Relaxed structures from a DFT study of Cu on Si's site at the Si core of the basal 30° Shockley partial in SiC (P63mc)

They can include metastable forms and reference structures, such as a clean host or a free molecule. Learned potentials proposed many of the starting structures, and made any amorphous part.

The defect in the perfect supercell (C448CuSi447, charge +1, net moment 2 μB), relaxed in r2SCAN:
896
Lattice="18.6574 -20.1532 -1.5388 18.6574 20.1532 1.5388 0 0 12.3107" pbc="T T T"
Si 17.767 -17.63 0
C 17.769 -15.738 0.001
Si 15.991 -15.113 0
Si 21.324 -15.112 0.001
C 15.992 -13.226 0.001
C 21.323 -13.226 0.001
Si 14.215 -12.595 0.001
Si 19.546 -12.594 0
Si 24.877 -12.595 0
C 14.215 -10.701 0.001
C 19.546 -10.7 0.001
C 24.877 -10.701 0
Si 10.662 -10.078 0.001
Si 15.992 -10.077 0.001
Si 21.323 -10.076 0.001
Si 26.654 -10.077 0
C 10.661 -8.189 0.001
C 15.992 -8.188 0.001
C 21.323 -8.188 0
C 26.654 -8.189 0
Si 7.109 -7.561 0.001
Si 12.439 -7.558 0.001
Si 17.769 -7.557 0.001
Si 23.1 -7.557 0
Si 28.43 -7.558 0
C 7.107 -5.664 0.001
C 12.437 -5.663 0.001
C 17.769 -5.663 0.001
C 23.1 -5.663 0
C 28.431 -5.664 0
Si 5.329 -5.044 -0.001
Si 10.661 -5.039 0.001
Si 15.992 -5.039 0.001
Si 21.323 -5.039 0
Si 26.653 -5.04 0
Si 31.983 -5.041 0
C 5.333 -3.154 0.002
C 10.66 -3.151 0.001
C 15.992 -3.151 0.001
C 21.323 -3.151 0
C 26.654 -3.151 0
C 31.984 -3.151 0
Si 3.545 -2.507 -0.016
Si 8.885 -2.518 0.001
Si 14.216 -2.519 0.001
Si 19.546 -2.52 0
Si 24.876 -2.52 0
Si 30.205 -2.519 0
C 3.554 -0.622 -0.002
C 8.884 -0.624 0.001
C 14.215 -0.625 0.001
C 19.546 -0.625 0.001
C 24.877 -0.626 0
C 30.208 -0.625 0
C 35.534 -0.621 -0.003
Si 5.335 0.003 0
Si 10.663 0 0.001
Si 15.992 -0.002 0.001
Si 21.323 -0.002 0
Si 26.653 -0.001 0
Si 31.982 0.001 0
C 18.617 16.961 1.442
C 18.656 -18.257 1.544
Si 20.435 -17.629 1.542
C 15.104 -15.738 1.539
C 20.435 -15.737 1.54
Si 18.657 -15.112 1.54
C 13.327 -13.227 1.539
C 18.658 -13.226 1.539
C 23.988 -13.226 1.539
Si 16.88 -12.594 1.539
Si 22.212 -12.594 1.539
C 11.55 -10.701 1.54
C 16.881 -10.7 1.539
C 22.212 -10.7 1.539
Si 13.327 -10.077 1.54
Si 18.658 -10.076 1.54
Si 23.988 -10.077 1.539
C 7.996 -8.19 1.54
C 13.326 -8.189 1.54
C 18.657 -8.188 1.539
C 23.988 -8.189 1.539
C 29.319 -8.189 1.539
Si 9.774 -7.559 1.54
Si 15.104 -7.557 1.54
Si 20.434 -7.557 1.539
Si 25.765 -7.558 1.539
C 9.771 -5.663 1.54
C 15.103 -5.663 1.54
C 20.434 -5.663 1.539
C 25.765 -5.663 1.539
C 31.097 -5.664 1.539
Si 7.995 -5.04 1.54
Si 13.327 -5.039 1.54
Si 18.657 -5.039 1.539
Si 23.988 -5.039 1.539
Si 29.318 -5.04 1.539
C 7.994 -3.151 1.54
C 13.326 -3.151 1.54
C 18.657 -3.151 1.539
C 23.988 -3.151 1.539
C 29.319 -3.151 1.539
Si 6.219 -2.516 1.541
Si 11.55 -2.519 1.54
Si 16.881 -2.52 1.539
Si 22.211 -2.52 1.539
Si 27.541 -2.52 1.539
Si 32.868 -2.518 1.538
C 6.218 -0.624 1.54
C 11.549 -0.625 1.54
C 16.88 -0.625 1.54
C 22.212 -0.626 1.539
C 27.543 -0.625 1.539
C 32.874 -0.624 1.539
C 0.884 -0.521 1.538
Si 2.679 0.005 1.541
Si 7.998 0.001 1.54
Si 13.328 -0.001 1.54
Si 18.658 -0.002 1.54
Si 23.988 -0.002 1.539
Si 29.318 0 1.539
Si 34.647 0.007 1.538
C 2.669 1.895 1.54
C 7.996 1.888 1.54
C 13.326 1.887 1.54
C 18.657 1.887 1.539
C 23.988 1.887 1.539
C 29.319 1.888 1.539
C 34.649 1.891 1.539
Si 4.449 2.524 1.54
Si 9.774 2.52 1.54
Si 15.104 2.518 1.54
Si 20.434 2.517 1.539
Si 25.765 2.518 1.539
Si 31.094 2.52 1.539
C 4.444 4.416 1.54
C 9.773 4.414 1.54
C 15.103 4.413 1.539
C 20.434 4.412 1.539
C 25.765 4.412 1.539
C 31.096 4.414 1.539
Si 7.997 5.039 1.54
Si 13.327 5.036 1.539
Si 18.657 5.034 1.539
Si 23.988 5.035 1.539
Si 29.318 5.037 1.539
C 7.996 6.926 1.539
C 13.327 6.925 1.539
C 18.657 6.924 1.539
C 23.988 6.924 1.539
C 29.319 6.926 1.539
Si 11.55 7.557 1.539
Si 16.88 7.553 1.539
Si 22.212 7.552 1.539
Si 27.542 7.556 1.539
C 16.88 9.449 1.539
C 22.212 9.448 1.539
C 11.55 9.451 1.539
C 27.542 9.451 1.54
Si 13.326 10.074 1.539
Si 18.657 10.068 1.539
Si 23.989 10.069 1.539
C 13.327 11.964 1.539
C 18.658 11.96 1.539
C 23.989 11.96 1.538
Si 15.103 12.592 1.539
Si 20.436 12.583 1.537
C 15.105 14.489 1.539
C 20.436 14.48 1.536
Si 18.66 15.094 1.539
Si 16.871 17.646 1.542
Si 18.652 -20.148 1.555
Si 17.765 -17.628 3.084
C 17.768 -15.736 3.079
Si 15.99 -15.112 3.078
Si 21.324 -15.112 3.079
C 15.992 -13.226 3.078
C 21.323 -13.226 3.078
Si 14.215 -12.595 3.078
Si 19.546 -12.594 3.078
Si 24.877 -12.594 3.078
C 14.215 -10.701 3.078
C 19.546 -10.7 3.078
C 24.877 -10.701 3.078
Si 10.662 -10.078 3.078
Si 15.992 -10.076 3.078
Si 21.323 -10.076 3.078
Si 26.654 -10.077 3.078
C 10.661 -8.189 3.078
C 15.992 -8.188 3.078
C 21.323 -8.188 3.078
C 26.654 -8.189 3.078
Si 7.109 -7.562 3.079
Si 12.439 -7.558 3.078
Si 17.769 -7.557 3.078
Si 23.1 -7.557 3.078
Si 28.43 -7.558 3.078
C 7.107 -5.665 3.079
C 12.437 -5.663 3.078
C 17.769 -5.663 3.078
C 23.1 -5.663 3.078
C 28.431 -5.664 3.078
Si 5.33 -5.044 3.081
Si 10.661 -5.039 3.079
Si 15.992 -5.039 3.078
Si 21.323 -5.039 3.078
Si 26.653 -5.04 3.078
Si 31.983 -5.041 3.077
C 5.336 -3.154 3.081
C 10.66 -3.151 3.079
C 15.992 -3.151 3.078
C 21.323 -3.151 3.078
C 26.654 -3.151 3.078
C 31.985 -3.151 3.077
Si 3.55 -2.508 3.098
Si 8.885 -2.518 3.079
Si 14.216 -2.519 3.078
Si 19.546 -2.52 3.078
Si 24.876 -2.52 3.078
Si 30.205 -2.519 3.077
C 3.555 -0.623 3.082
C 8.884 -0.624 3.079
C 14.215 -0.625 3.079
C 19.546 -0.625 3.078
C 24.877 -0.626 3.078
C 30.208 -0.625 3.078
C 35.535 -0.621 3.079
Si 5.335 0.003 3.08
Si 10.663 0 3.079
Si 15.992 -0.002 3.078
Si 21.323 -0.002 3.078
Si 26.653 -0.001 3.078
Si 31.983 0.002 3.078
C 5.332 1.889 3.079
C 10.661 1.888 3.079
C 15.992 1.887 3.078
C 21.323 1.887 3.078
C 26.654 1.887 3.078
C 31.984 1.888 3.078
Si 7.11 2.521 3.079
Si 12.439 2.519 3.079
Si 17.769 2.517 3.078
Si 23.1 2.517 3.078
Si 28.43 2.519 3.078
Si 33.759 2.522 3.079
C 7.108 4.414 3.079
C 12.438 4.413 3.078
C 17.769 4.412 3.078
C 23.1 4.412 3.078
C 28.431 4.413 3.078
Si 5.332 5.04 3.079
Si 10.662 5.038 3.078
Si 15.992 5.035 3.078
Si 21.323 5.034 3.078
Si 26.653 5.036 3.078
Si 31.983 5.039 3.078
C 10.662 6.926 3.078
C 15.992 6.924 3.078
C 21.323 6.923 3.078
C 26.654 6.925 3.078
Si 8.885 7.558 3.078
Si 14.215 7.555 3.078
Si 19.546 7.552 3.078
Si 24.877 7.554 3.078
Si 30.207 7.557 3.078
C 19.546 9.448 3.078
C 24.877 9.45 3.078
C 8.885 9.452 3.078
C 14.215 9.45 3.078
Si 10.661 10.075 3.078
Si 15.991 10.071 3.078
Si 21.323 10.067 3.078
Si 26.654 10.073 3.079
C 15.992 11.962 3.078
C 21.323 11.958 3.078
Si 12.438 12.594 3.078
Si 17.768 12.587 3.078
Si 23.102 12.581 3.079
C 17.77 14.485 3.078
C 23.108 14.479 3.079
Si 15.993 15.111 3.077
Si 21.315 15.085 3.079
C 15.993 17.003 3.076
C 21.42 16.953 3.085
Cu 19.539 17.631 3.076
Si 18.656 -20.148 4.621
C 18.657 -18.263 4.618
Si 20.435 -17.629 4.619
C 15.103 -15.738 4.617
C 20.435 -15.737 4.617
Si 18.658 -15.111 4.618
C 13.327 -13.226 4.617
C 18.658 -13.225 4.617
C 23.988 -13.226 4.617
Si 16.88 -12.594 4.617
Si 22.212 -12.594 4.617
C 11.55 -10.701 4.617
C 16.881 -10.7 4.617
C 22.212 -10.7 4.617
Si 13.327 -10.077 4.617
Si 18.658 -10.076 4.617
Si 23.989 -10.077 4.617
C 7.996 -8.19 4.618
C 13.326 -8.189 4.617
C 18.657 -8.188 4.617
C 23.988 -8.188 4.617
C 29.319 -8.189 4.617
Si 9.774 -7.559 4.617
Si 15.104 -7.557 4.617
Si 20.434 -7.557 4.617
Si 25.765 -7.558 4.617
C 9.772 -5.664 4.617
C 15.103 -5.663 4.617
C 20.434 -5.663 4.617
C 25.765 -5.663 4.617
C 31.097 -5.664 4.616
Si 7.997 -5.041 4.619
Si 13.327 -5.039 4.617
Si 18.657 -5.039 4.617
Si 23.988 -5.039 4.617
Si 29.318 -5.04 4.616
C 7.996 -3.152 4.617
C 13.326 -3.151 4.617
C 18.657 -3.151 4.617
C 23.988 -3.151 4.617
C 29.32 -3.151 4.616
Si 6.222 -2.516 4.625
Si 11.55 -2.519 4.617
Si 16.881 -2.52 4.617
Si 22.211 -2.52 4.617
Si 27.541 -2.52 4.616
Si 32.867 -2.516 4.614
C 0.89 -0.622 4.623
C 6.22 -0.624 4.619
C 11.549 -0.625 4.617
C 16.88 -0.625 4.617
C 22.212 -0.626 4.617
C 27.543 -0.625 4.617
C 32.872 -0.624 4.617
Si 2.667 0.006 4.622
Si 7.999 0.001 4.618
Si 13.328 -0.001 4.617
Si 18.658 -0.002 4.617
Si 23.988 -0.002 4.617
Si 29.318 0 4.617
Si 34.646 0.004 4.62
C 2.666 1.89 4.618
C 7.996 1.888 4.618
C 13.326 1.887 4.617
C 18.657 1.887 4.617
C 23.988 1.887 4.617
C 29.319 1.888 4.617
C 34.649 1.89 4.618
Si 4.444 2.523 4.619
Si 9.775 2.52 4.618
Si 15.104 2.518 4.617
Si 20.434 2.517 4.617
Si 25.765 2.518 4.617
Si 31.094 2.52 4.617
C 4.443 4.415 4.617
C 9.773 4.414 4.617
C 15.103 4.412 4.617
C 20.434 4.412 4.617
C 25.765 4.412 4.617
C 31.096 4.414 4.617
Si 7.997 5.039 4.617
Si 13.327 5.036 4.617
Si 18.657 5.034 4.617
Si 23.988 5.035 4.617
Si 29.318 5.037 4.617
C 7.996 6.926 4.617
C 13.327 6.925 4.617
C 18.657 6.924 4.617
C 23.989 6.924 4.617
C 29.319 6.926 4.617
Si 11.55 7.557 4.617
Si 16.88 7.553 4.617
Si 22.212 7.552 4.617
Si 27.542 7.556 4.617
C 16.88 9.449 4.617
C 22.212 9.448 4.617
C 11.55 9.451 4.617
C 27.542 9.451 4.617
Si 13.326 10.074 4.617
Si 18.657 10.068 4.617
Si 23.989 10.069 4.618
C 13.327 11.964 4.617
C 18.658 11.959 4.617
C 23.989 11.96 4.619
Si 15.103 12.592 4.616
Si 20.436 12.582 4.621
C 15.105 14.489 4.616
C 20.437 14.478 4.622
Si 18.662 15.092 4.615
Si 16.873 17.646 4.607
C 18.623 16.959 4.715
Si 17.767 -17.629 6.156
C 17.769 -15.737 6.156
Si 15.991 -15.113 6.156
Si 21.324 -15.112 6.156
C 15.992 -13.226 6.156
C 21.323 -13.226 6.156
Si 14.215 -12.595 6.156
Si 19.546 -12.593 6.156
Si 24.877 -12.595 6.156
C 14.215 -10.701 6.156
C 19.546 -10.7 6.156
C 24.877 -10.701 6.156
Si 10.662 -10.078 6.156
Si 15.992 -10.076 6.156
Si 21.323 -10.076 6.156
Si 26.654 -10.077 6.156
C 10.661 -8.189 6.156
C 15.992 -8.188 6.156
C 21.323 -8.188 6.156
C 26.654 -8.189 6.156
Si 7.109 -7.56 6.157
Si 12.439 -7.558 6.156
Si 17.769 -7.557 6.156
Si 23.1 -7.557 6.156
Si 28.43 -7.558 6.156
C 7.108 -5.664 6.157
C 12.438 -5.663 6.156
C 17.769 -5.663 6.156
C 23.1 -5.663 6.156
C 28.431 -5.664 6.155
Si 5.333 -5.041 6.158
Si 10.662 -5.04 6.157
Si 15.992 -5.039 6.156
Si 21.323 -5.039 6.156
Si 26.653 -5.04 6.155
Si 31.983 -5.041 6.155
C 5.333 -3.151 6.159
C 10.661 -3.151 6.156
C 15.991 -3.151 6.156
C 21.323 -3.151 6.156
C 26.654 -3.151 6.155
C 31.986 -3.152 6.155
Si 3.56 -2.517 6.163
Si 8.886 -2.518 6.158
Si 14.215 -2.519 6.156
Si 19.546 -2.52 6.156
Si 24.876 -2.52 6.155
Si 30.205 -2.519 6.154
C 3.555 -0.624 6.157
C 8.885 -0.625 6.157
C 14.215 -0.625 6.156
C 19.546 -0.625 6.156
C 24.877 -0.626 6.156
C 30.207 -0.625 6.155
C 35.539 -0.623 6.156
Si 5.333 0.003 6.158
Si 10.663 0 6.157
Si 15.992 -0.002 6.156
Si 21.323 -0.002 6.156
Si 26.653 -0.001 6.155
Si 31.982 0.001 6.157
C 5.331 1.889 6.157
C 10.661 1.888 6.156
C 15.992 1.887 6.156
C 21.323 1.886 6.156
C 26.654 1.887 6.156
C 31.984 1.888 6.156
Si 7.11 2.521 6.157
Si 12.439 2.519 6.156
Si 17.769 2.517 6.156
Si 23.1 2.517 6.156
Si 28.429 2.519 6.156
Si 33.758 2.522 6.157
C 7.108 4.414 6.156
C 12.438 4.413 6.156
C 17.769 4.412 6.156
C 23.1 4.412 6.156
C 28.431 4.413 6.156
Si 5.332 5.04 6.156
Si 10.662 5.038 6.156
Si 15.992 5.035 6.156
Si 21.323 5.034 6.156
Si 26.653 5.036 6.156
Si 31.983 5.039 6.156
C 10.662 6.926 6.156
C 15.992 6.925 6.156
C 21.323 6.923 6.156
C 26.654 6.925 6.156
Si 8.885 7.558 6.156
Si 14.215 7.555 6.156
Si 19.546 7.552 6.156
Si 24.877 7.554 6.156
Si 30.207 7.557 6.156
C 19.547 9.448 6.156
C 24.877 9.45 6.157
C 8.885 9.452 6.156
C 14.215 9.45 6.156
Si 10.661 10.075 6.156
Si 15.992 10.071 6.156
Si 21.324 10.069 6.157
Si 26.654 10.073 6.156
C 15.991 11.961 6.155
C 21.324 11.959 6.158
Si 12.438 12.594 6.155
Si 17.768 12.583 6.158
Si 23.101 12.59 6.158
C 17.767 14.479 6.163
C 23.1 14.487 6.158
Si 15.992 15.11 6.154
Si 21.325 15.109 6.159
C 15.994 17 6.159
C 21.327 17 6.166
Si 19.558 17.644 6.172
Si 18.656 -20.148 7.69
C 18.657 -18.262 7.693
Si 20.434 -17.629 7.694
C 15.103 -15.738 7.694
C 20.434 -15.737 7.695
Si 18.658 -15.111 7.694
C 13.327 -13.226 7.695
C 18.658 -13.225 7.695
C 23.988 -13.226 7.695
Si 16.88 -12.594 7.695
Si 22.212 -12.594 7.695
C 11.55 -10.701 7.695
C 16.881 -10.7 7.695
C 22.211 -10.7 7.695
Si 13.327 -10.077 7.695
Si 18.657 -10.076 7.695
Si 23.989 -10.077 7.695
C 7.996 -8.19 7.695
C 13.326 -8.189 7.695
C 18.657 -8.188 7.695
C 23.988 -8.188 7.694
C 29.319 -8.189 7.694
Si 9.774 -7.559 7.695
Si 15.104 -7.557 7.695
Si 20.434 -7.557 7.695
Si 25.765 -7.558 7.694
C 9.773 -5.664 7.695
C 15.103 -5.663 7.695
C 20.434 -5.663 7.695
C 25.765 -5.663 7.694
C 31.097 -5.664 7.694
Si 7.998 -5.04 7.695
Si 13.327 -5.039 7.695
Si 18.657 -5.039 7.695
Si 23.988 -5.039 7.694
Si 29.318 -5.04 7.694
C 7.997 -3.151 7.696
C 13.326 -3.151 7.695
C 18.657 -3.151 7.695
C 23.989 -3.151 7.694
C 29.321 -3.151 7.694
Si 6.223 -2.518 7.696
Si 11.55 -2.519 7.695
Si 16.881 -2.52 7.695
Si 22.211 -2.52 7.695
Si 27.541 -2.52 7.694
Si 32.871 -2.518 7.694
C 0.891 -0.623 7.695
C 6.22 -0.624 7.696
C 11.549 -0.625 7.695
C 16.88 -0.625 7.695
C 22.212 -0.626 7.695
C 27.542 -0.626 7.694
C 32.873 -0.624 7.694
Si 2.667 0.004 7.695
Si 7.998 0.001 7.696
Si 13.328 -0.001 7.695
Si 18.658 -0.002 7.695
Si 23.988 -0.002 7.695
Si 29.317 -0.001 7.694
Si 34.647 0.002 7.694
C 2.666 1.89 7.695
C 7.996 1.888 7.695
C 13.326 1.887 7.695
C 18.657 1.887 7.695
C 23.988 1.887 7.694
C 29.319 1.887 7.694
C 34.649 1.889 7.694
Si 4.444 2.523 7.695
Si 9.774 2.52 7.695
Si 15.104 2.518 7.695
Si 20.434 2.517 7.695
Si 25.765 2.518 7.695
Si 31.094 2.52 7.694
C 4.443 4.415 7.695
C 9.773 4.414 7.695
C 15.103 4.413 7.695
C 20.434 4.412 7.695
C 25.765 4.412 7.695
C 31.096 4.414 7.694
Si 7.997 5.039 7.695
Si 13.327 5.036 7.695
Si 18.657 5.035 7.695
Si 23.988 5.035 7.695
Si 29.318 5.037 7.694
C 7.996 6.926 7.695
C 13.327 6.925 7.695
C 18.658 6.924 7.695
C 23.989 6.924 7.695
C 29.319 6.926 7.695
Si 11.55 7.557 7.695
Si 16.881 7.554 7.695
Si 22.212 7.553 7.695
Si 27.542 7.556 7.695
C 16.881 9.45 7.695
C 22.212 9.449 7.695
C 11.55 9.451 7.695
C 27.542 9.451 7.695
Si 13.326 10.074 7.695
Si 18.658 10.069 7.695
Si 23.989 10.072 7.695
C 13.327 11.963 7.694
C 18.659 11.96 7.696
C 23.989 11.962 7.696
Si 15.103 12.592 7.695
Si 20.436 12.59 7.696
C 15.105 14.489 7.694
C 20.435 14.487 7.696
Si 18.66 15.11 7.696
C 18.657 17 7.705
Si 16.882 17.637 7.696
Si 17.765 -17.627 9.228
C 17.768 -15.736 9.232
Si 15.99 -15.112 9.233
Si 21.324 -15.112 9.233
C 15.992 -13.225 9.234
C 21.323 -13.226 9.234
Si 14.215 -12.595 9.234
Si 19.546 -12.594 9.233
Si 24.877 -12.595 9.233
C 14.215 -10.701 9.234
C 19.546 -10.7 9.234
C 24.877 -10.701 9.233
Si 10.662 -10.078 9.234
Si 15.992 -10.076 9.234
Si 21.323 -10.076 9.234
Si 26.654 -10.077 9.233
C 10.661 -8.189 9.234
C 15.992 -8.188 9.234
C 21.323 -8.188 9.233
C 26.654 -8.189 9.233
Si 7.109 -7.56 9.234
Si 12.439 -7.558 9.234
Si 17.769 -7.557 9.234
Si 23.1 -7.557 9.233
Si 28.43 -7.558 9.233
C 7.108 -5.664 9.234
C 12.437 -5.663 9.234
C 17.769 -5.663 9.234
C 23.1 -5.663 9.233
C 28.431 -5.664 9.233
Si 5.333 -5.041 9.233
Si 10.662 -5.04 9.234
Si 15.992 -5.039 9.234
Si 21.323 -5.039 9.233
Si 26.653 -5.04 9.233
Si 31.983 -5.041 9.233
C 5.332 -3.151 9.233
C 10.66 -3.151 9.235
C 15.991 -3.151 9.234
C 21.323 -3.151 9.233
C 26.655 -3.151 9.233
C 31.985 -3.151 9.232
Si 3.559 -2.517 9.229
Si 8.886 -2.518 9.233
Si 14.215 -2.519 9.234
Si 19.546 -2.52 9.233
Si 24.876 -2.52 9.233
Si 30.205 -2.519 9.233
C 3.555 -0.624 9.234
C 8.884 -0.625 9.234
C 14.215 -0.625 9.234
C 19.546 -0.625 9.234
C 24.877 -0.626 9.233
C 30.207 -0.625 9.233
C 35.538 -0.623 9.232
Si 5.333 0.003 9.233
Si 10.663 0 9.234
Si 15.993 -0.002 9.234
Si 21.323 -0.002 9.233
Si 26.653 -0.001 9.233
Si 31.982 0.001 9.232
C 5.331 1.889 9.234
C 10.661 1.888 9.234
C 15.992 1.887 9.234
C 21.323 1.887 9.233
C 26.654 1.887 9.233
C 31.983 1.888 9.233
Si 7.109 2.521 9.234
Si 12.439 2.519 9.234
Si 17.769 2.517 9.234
Si 23.1 2.517 9.233
Si 28.43 2.519 9.233
Si 33.758 2.522 9.232
C 7.108 4.414 9.234
C 12.438 4.413 9.234
C 17.769 4.412 9.233
C 23.1 4.412 9.233
C 28.431 4.413 9.233
Si 5.332 5.04 9.233
Si 10.662 5.038 9.234
Si 15.992 5.035 9.233
Si 21.323 5.034 9.233
Si 26.653 5.036 9.233
Si 31.983 5.039 9.233
C 10.662 6.926 9.234
C 15.992 6.925 9.233
C 21.323 6.923 9.234
C 26.654 6.925 9.234
Si 8.885 7.558 9.233
Si 14.215 7.555 9.233
Si 19.546 7.553 9.233
Si 24.877 7.554 9.234
Si 30.207 7.557 9.234
C 19.547 9.448 9.233
C 8.885 9.452 9.233
C 14.215 9.451 9.233
C 24.877 9.45 9.234
Si 10.661 10.075 9.233
Si 15.992 10.072 9.233
Si 21.324 10.071 9.234
Si 26.654 10.073 9.234
C 15.992 11.962 9.233
C 21.324 11.962 9.234
Si 12.438 12.594 9.233
Si 17.769 12.59 9.233
Si 23.101 12.592 9.234
C 17.77 14.487 9.233
C 23.1 14.489 9.234
Si 15.992 15.112 9.233
Si 21.325 15.112 9.234
C 15.992 17.002 9.232
C 21.325 17.002 9.235
Si 19.553 17.639 9.234
Si 18.65 -20.149 10.756
C 18.655 -18.256 10.768
Si 20.435 -17.63 10.771
C 15.104 -15.738 10.772
C 20.435 -15.737 10.772
Si 18.657 -15.112 10.772
C 13.327 -13.227 10.772
C 18.658 -13.226 10.772
C 23.988 -13.226 10.772
Si 16.88 -12.594 10.772
Si 22.212 -12.594 10.772
C 11.55 -10.701 10.773
C 16.881 -10.7 10.772
C 22.212 -10.7 10.772
Si 13.327 -10.077 10.773
Si 18.658 -10.076 10.773
Si 23.988 -10.077 10.772
C 7.996 -8.19 10.773
C 13.326 -8.189 10.773
C 18.657 -8.188 10.772
C 23.988 -8.189 10.772
C 29.319 -8.189 10.772
Si 9.774 -7.559 10.773
Si 15.104 -7.557 10.773
Si 20.434 -7.557 10.772
Si 25.765 -7.558 10.772
C 9.772 -5.663 10.773
C 15.103 -5.663 10.773
C 20.434 -5.663 10.772
C 25.766 -5.663 10.772
C 31.097 -5.664 10.772
Si 7.996 -5.041 10.772
Si 13.327 -5.039 10.773
Si 18.657 -5.039 10.772
Si 23.988 -5.039 10.772
Si 29.318 -5.04 10.772
C 7.995 -3.152 10.775
C 13.326 -3.151 10.773
C 18.657 -3.151 10.772
C 23.989 -3.151 10.772
C 29.32 -3.151 10.772
Si 6.22 -2.515 10.767
Si 11.55 -2.519 10.773
Si 16.881 -2.52 10.773
Si 22.211 -2.52 10.772
Si 27.541 -2.52 10.772
Si 32.866 -2.516 10.772
C 0.889 -0.622 10.765
C 6.219 -0.624 10.772
C 11.549 -0.625 10.773
C 16.88 -0.625 10.773
C 22.212 -0.626 10.772
C 27.543 -0.625 10.772
C 32.871 -0.624 10.771
Si 2.666 0.007 10.769
Si 7.999 0.001 10.773
Si 13.328 -0.001 10.773
Si 18.658 -0.002 10.773
Si 23.988 -0.002 10.772
Si 29.318 0 10.772
Si 34.645 0.004 10.768
C 2.666 1.89 10.772
C 7.996 1.888 10.773
C 13.326 1.887 10.773
C 18.657 1.887 10.772
C 23.988 1.887 10.772
C 29.319 1.888 10.772
C 34.648 1.89 10.771
Si 4.444 2.523 10.772
Si 9.775 2.52 10.773
Si 15.104 2.518 10.773
Si 20.434 2.517 10.772
Si 25.765 2.518 10.772
Si 31.094 2.52 10.772
C 4.443 4.415 10.772
C 9.773 4.414 10.773
C 15.103 4.413 10.772
C 20.434 4.412 10.772
C 25.765 4.412 10.772
C 31.096 4.414 10.772
Si 7.997 5.039 10.772
Si 13.327 5.037 10.772
Si 18.657 5.035 10.772
Si 23.988 5.035 10.772
Si 29.318 5.037 10.772
C 7.996 6.926 10.772
C 13.327 6.925 10.772
C 18.657 6.924 10.772
C 23.988 6.924 10.772
C 29.319 6.926 10.772
Si 11.55 7.557 10.772
Si 16.881 7.554 10.772
Si 22.212 7.553 10.772
Si 27.542 7.556 10.772
C 16.881 9.45 10.772
C 22.212 9.449 10.772
C 11.55 9.451 10.772
C 27.542 9.451 10.773
Si 13.326 10.074 10.772
Si 18.658 10.069 10.772
Si 23.989 10.072 10.772
C 13.327 11.963 10.772
C 18.659 11.96 10.771
C 23.989 11.962 10.772
Si 15.103 12.592 10.772
Si 20.435 12.59 10.772
C 15.104 14.489 10.771
C 20.435 14.488 10.772
Si 18.659 15.11 10.771
C 18.656 17 10.761
Si 16.88 17.637 10.769
C 5.332 1.889 12.311
C 10.661 1.888 12.312
C 15.992 1.887 12.311
C 21.323 1.887 12.311
C 26.654 1.887 12.311
C 31.984 1.888 12.311
Si 7.11 2.521 12.311
Si 12.439 2.519 12.312
Si 17.769 2.517 12.311
Si 23.1 2.517 12.311
Si 28.43 2.519 12.311
Si 33.759 2.522 12.31
C 7.108 4.414 12.311
C 12.438 4.413 12.311
C 17.769 4.412 12.311
C 23.1 4.412 12.311
C 28.431 4.413 12.311
Si 5.332 5.04 12.31
Si 10.662 5.038 12.311
Si 15.992 5.035 12.311
Si 21.323 5.034 12.311
Si 26.653 5.036 12.311
Si 31.983 5.039 12.311
C 10.662 6.926 12.311
C 15.992 6.925 12.311
C 21.323 6.924 12.311
C 26.654 6.925 12.311
Si 8.885 7.558 12.311
Si 14.215 7.555 12.311
Si 19.546 7.553 12.311
Si 24.877 7.554 12.311
Si 30.207 7.557 12.311
C 19.546 9.449 12.311
C 24.877 9.45 12.311
C 8.885 9.452 12.311
C 14.215 9.45 12.311
Si 10.661 10.075 12.311
Si 15.991 10.071 12.311
Si 21.324 10.069 12.31
Si 26.654 10.073 12.312
C 15.991 11.961 12.311
C 21.324 11.96 12.31
Si 12.438 12.594 12.311
Si 17.768 12.584 12.309
Si 23.101 12.59 12.31
C 17.767 14.479 12.304
C 23.099 14.488 12.311
Si 15.992 15.11 12.311
Si 21.324 15.109 12.309
C 15.99 17.001 12.305
C 21.324 17.001 12.305
Si 19.554 17.644 12.295
